Relaxed surfaces of La6As2Te3Se (C2/m)

Miller indices refer to the conventional cell with roughly a = 19.6 Å, b = 4.4 Å, c = 9.0 Å, beta = 104.7°. A slab's termination, or an adsorbate's site, needn't be the most stable one. Unless it was free, the lattice is the bulk crystal's, which may come from another functional.

A (11-2) slab (8 As, 24 La, 4 Se and 12 Te atoms), relaxed in r2SCAN+rVV10:
48
Lattice="10.0196 0 0 4.1784 11.8972 0 0 0 25.3404" pbc="T T F"
Te 6.085 7.917 7.741
Te 8.061 3.956 7.756
Te 14.173 11.868 7.773
As 3.992 1.964 7.929
Se 12.067 5.923 7.882
As 10.133 9.882 7.926
La 1.187 2.991 8.046
La 9.213 7.038 8.033
La 7.326 10.969 8.01
La 6.853 0.901 8.188
La 4.937 4.852 8.197
La 12.967 8.852 8.209
La 4.125 2.019 11.027
La 2.182 5.974 11.014
La 10.222 9.963 11.018
As 6.957 0.949 11.131
Te 10.983 2.935 11.125
As 5.009 4.918 11.121
Te 9.049 6.896 11.114
Se 13.088 8.891 11.147
Te 7.078 10.86 11.106
La 7.836 3.848 11.186
La 5.914 7.791 11.169
La 13.957 11.804 11.165
La 7.026 1.021 14.171
Te 3.891 1.917 14.227
As 7.931 3.895 14.22
La 5.104 4.964 14.154
Te 11.976 5.877 14.215
As 5.983 7.864 14.209
La 3.161 8.905 14.176
Te 10.04 9.849 14.235
Se 14.05 11.818 14.193
La 10.758 2.838 14.327
La 8.815 6.793 14.313
La 6.896 10.747 14.322
La 8.003 3.961 17.143
La 14.171 11.857 17.131
La 6.087 7.911 17.153
La 3.727 1.774 17.308
La 11.753 5.821 17.294
La 9.792 9.741 17.331
As 8.948 6.849 17.411
As 6.985 10.827 17.414
Se 10.892 2.889 17.458
Te 6.855 0.895 17.6
Te 4.879 4.856 17.585
Te 12.965 8.842 17.567

A (100) slab (4 As, 12 La, 2 Se and 6 Te atoms), relaxed in r2SCAN+rVV10 with the first 8 atoms held:
24
Lattice="4.4167 0 0 0 8.9986 0 0 0 31.6055" pbc="T T F"
La 0 8.906 14.066
Se 2.208 2.015 14.2
Te 2.208 6.514 14.2
La 0 4.121 14.333
La 2.208 2.114 17.272
As 0 4.181 17.345
Te 0 8.69 17.334
La 2.208 6.265 17.473
Te 2.208 2.136 7.712
As 2.208 6.608 7.884
La 0 4.565 7.979
La 0 8.718 8.112
La 2.208 6.769 10.968
La 2.208 1.896 11.084
Te 0 4.326 11.096
As 0 8.839 11.057
Te 2.208 1.866 20.45
La 0 4.293 20.441
As 2.208 6.359 20.472
La 0 8.431 20.59
La 2.208 6.443 23.387
La 2.208 1.661 23.519
Se 0 8.568 23.735
Te 0 4.05 23.851

A (11-3) slab (10 As, 30 La, 5 Se and 15 Te atoms), relaxed in r2SCAN+rVV10 with the first 22 atoms held:
60
Lattice="10.0196 0 0 -4.8678 15.1656 0 0 0 27.6553" pbc="T T F"
As -1.112 8.641 11.599
La 1.714 7.645 11.907
Te 4.851 6.708 12.009
La 7.977 5.801 12.073
Se 0.831 4.766 12.419
Te 6.831 2.823 12.828
La 3.705 3.73 12.764
La -0.052 1.886 12.93
As 2.774 0.89 13.239
La 0.744 15.035 13.578
La -2.976 13.19 13.731
Te 3.894 14.112 13.655
As -0.139 12.169 14.071
La 2.687 11.173 14.379
La -1.069 9.329 14.545
Te 5.825 10.236 14.481
Se 1.805 8.294 14.891
La 4.679 7.258 15.237
Te 7.804 6.351 15.3
La 0.922 5.414 15.403
As 3.748 4.418 15.711
La 6.585 3.397 16.051
Te -0.042 10.875 7.761
La -3.11 11.619 7.993
La 3.047 9.911 8.247
As 5.909 8.923 8.285
Te 1.926 6.975 8.587
La -1.214 7.967 8.75
La 5.099 6.127 8.971
As 7.909 5.06 9.082
Te 3.855 3.127 9.352
La 0.718 4.128 9.569
La 6.982 2.316 9.785
Se -0.173 1.234 9.866
Te 0.978 14.47 10.225
La 2.734 0.253 10.395
La 4.109 13.547 10.524
As -3.07 12.558 10.748
La -0.23 11.526 11.075
Te 2.905 10.589 11.242
La 6.072 9.676 11.316
Te -0.28 2.465 16.111
La 2.864 1.537 16.244
As 5.72 0.501 16.588
La -0.094 12.795 16.912
La 3.703 14.664 16.9
Te -3.18 13.742 17.07
Se 2.803 11.798 17.429
La 5.682 10.742 17.529
La 1.924 8.91 17.752
Te -1.21 9.927 17.955
As 4.756 7.997 18.228
La 7.563 6.939 18.34
La 3.833 5.103 18.56
Te 0.707 6.086 18.74
As 6.745 4.145 19.026
La -0.415 3.066 19.164
La 5.76 1.436 19.378
Te 2.674 2.205 19.571
Se 8.467 0.435 19.724

A (31-2) slab (8 As, 24 La, 4 Se and 12 Te atoms), relaxed in r2SCAN+rVV10 with the first 16 atoms held:
48
Lattice="11.6898 0 0 5.0067 10.693 0 0 0 26.9376" pbc="T T F"
La 2.509 1.777 11.819
As 12.516 4.304 11.968
Te 9.171 9.64 11.977
La 10.888 6.85 12.112
La 10.048 2.811 12.835
Te 0 0 12.971
Se 8.348 5.346 12.971
La 6.649 7.882 13.107
La 5.808 3.843 13.831
Te 7.525 1.053 13.965
As 4.18 6.389 13.974
La 14.188 8.916 14.124
La 13.364 4.904 14.824
Te 3.33 2.074 14.983
As 11.682 7.431 14.973
La 10.054 9.977 15.117
Te 14.164 5.432 7.807
As 10.77 10.675 8.023
La 12.304 8.147 8.102
La 4.066 2.555 8.23
Te 9.886 6.409 8.83
As 1.63 1.122 8.928
La 8.326 9.323 9.009
La 11.772 3.736 9.213
Se 9.207 2.214 9.918
Te 5.803 7.519 9.86
La 15.951 10.401 9.994
La 7.51 4.756 10.224
La 6.686 0.722 10.8
As 5.024 3.243 10.93
Te 13.385 8.609 10.972
La 3.337 5.767 11.067
Te 10.835 3.135 15.942
La 9.211 5.959 15.891
Se 7.503 8.484 15.974
La 0.759 0.303 16.148
La 4.963 6.978 16.729
La 8.294 1.303 16.962
As 15.013 9.525 17.022
Te 6.744 4.217 17.089
La 12.479 8.02 17.733
La 4.237 2.425 17.897
As 10.887 10.617 18.024
Te 2.627 5.303 18.132
La 8.488 9.174 18.667
La 11.848 3.64 18.787
Se 1.77 1.055 18.968
Te 10.021 6.309 19.119

A (112) slab (8 As, 24 La, 4 Se and 12 Te atoms), relaxed in r2SCAN+rVV10 with the first 16 atoms held:
48
Lattice="10.0196 0 0 0.2846 12.6064 0 0 0 26.667" pbc="T T F"
Te 10.004 6.184 11.833
La 0.23 9.457 11.764
As 10.158 12.493 11.831
La 9.831 2.911 11.927
La 3.11 6.3 12.735
Te 2.937 3.027 12.829
As 3.067 9.324 12.832
La 2.976 12.361 12.899
La 6.074 3.11 13.768
Se 5.984 6.164 13.818
Te 6.126 12.467 13.818
La 5.893 9.217 13.868
La 9.276 12.573 14.738
As 8.9 3.004 14.805
Te 9.03 9.301 14.807
La 8.858 6.028 14.901
Te 8.09 6.219 7.731
Se 8.331 12.536 7.867
La 8.43 9.484 8.053
La 8.078 2.957 8.189
Te 1.086 3.052 8.716
As 1.148 9.35 8.81
La 1.141 6.325 8.957
La 1.092 12.401 9.099
Te 4.246 12.498 9.707
As 3.998 6.186 9.816
La 4.046 3.181 9.953
La 3.902 9.234 10.027
La 6.827 6.105 10.839
Te 7.077 9.345 10.835
La 7.328 12.605 10.789
Se 6.953 3.059 10.874
Te 1.981 6.155 15.835
La 2.166 9.412 15.766
As 2.097 12.441 15.844
La 1.725 2.886 15.881
La 5.159 6.247 16.621
La 4.982 12.365 16.664
Te 4.825 3.013 16.908
Se 5.042 9.305 16.857
La 7.972 3.089 17.578
La 7.97 9.138 17.694
As 7.887 6.144 17.827
Te 7.952 12.42 17.931
La 0.966 12.578 18.537
La 0.616 5.933 18.649
As 0.703 2.945 18.736
Te 0.959 9.248 18.931

A (31-3) slab (10 As, 30 La, 5 Se and 15 Te atoms), relaxed in r2SCAN+rVV10 with the first 21 atoms held:
60
Lattice="11.8071 0 0 -2.4787 13.02 0 0 0 27.8716" pbc="T T F"
La 10.9 2.104 11.945
La 10.108 6.414 11.943
La 9.284 10.733 11.963
Te 8.247 3.824 12.721
Te 7.435 8.157 12.714
Te 6.622 12.491 12.707
La 6.448 1.191 13.483
La 5.585 5.582 13.465
La 4.762 9.901 13.485
Se 4.01 3.007 13.936
As 3.187 7.342 13.938
As 2.354 11.692 13.933
La 2.434 0.432 14.407
La 1.571 4.823 14.388
La 0.779 9.133 14.387
Te -0.228 2.19 15.151
Te -1.082 6.543 15.164
Te -1.894 10.877 15.158
La 8.927 3.91 15.927
La 8.063 8.301 15.908
La 7.24 12.62 15.929
Te 1.416 7.029 7.763
La -0.234 4.515 8.719
La -1.035 8.693 8.739
La 0.516 0.122 8.821
As 9.974 1.863 8.985
Se 8.288 10.579 8.972
As 9.122 6.23 9.066
La 7.652 3.669 9.674
La 6.788 8.005 9.698
La 5.962 12.418 9.693
Te 5.699 1.086 10.111
Te 4.939 5.394 10.15
Te 4.109 9.796 10.137
La 2.299 7.181 10.944
La 3.124 2.866 11.061
La 1.508 11.495 11.08
Se 1.555 0.293 11.548
As 0.716 4.638 11.506
As -0.108 8.958 11.505
As 7.302 1.391 16.394
Se 6.481 5.712 16.355
As 5.656 10.074 16.374
La 4.029 7.532 16.781
La 3.238 11.844 16.93
La 4.9 3.165 16.959
Te 3.062 0.594 17.701
Te 2.261 4.941 17.708
Te 1.432 9.233 17.72
La 0.372 2.322 18.213
La -0.421 6.635 18.174
La -1.245 11.024 18.182
As 9.867 4.132 18.815
As 8.225 12.795 18.815
Se 9.067 8.473 18.92
La 7.493 5.822 19.128
La 6.601 10.35 19.147
La 8.135 1.541 19.239
Te 5.709 3.484 20.057
Te 4.105 11.903 20.075
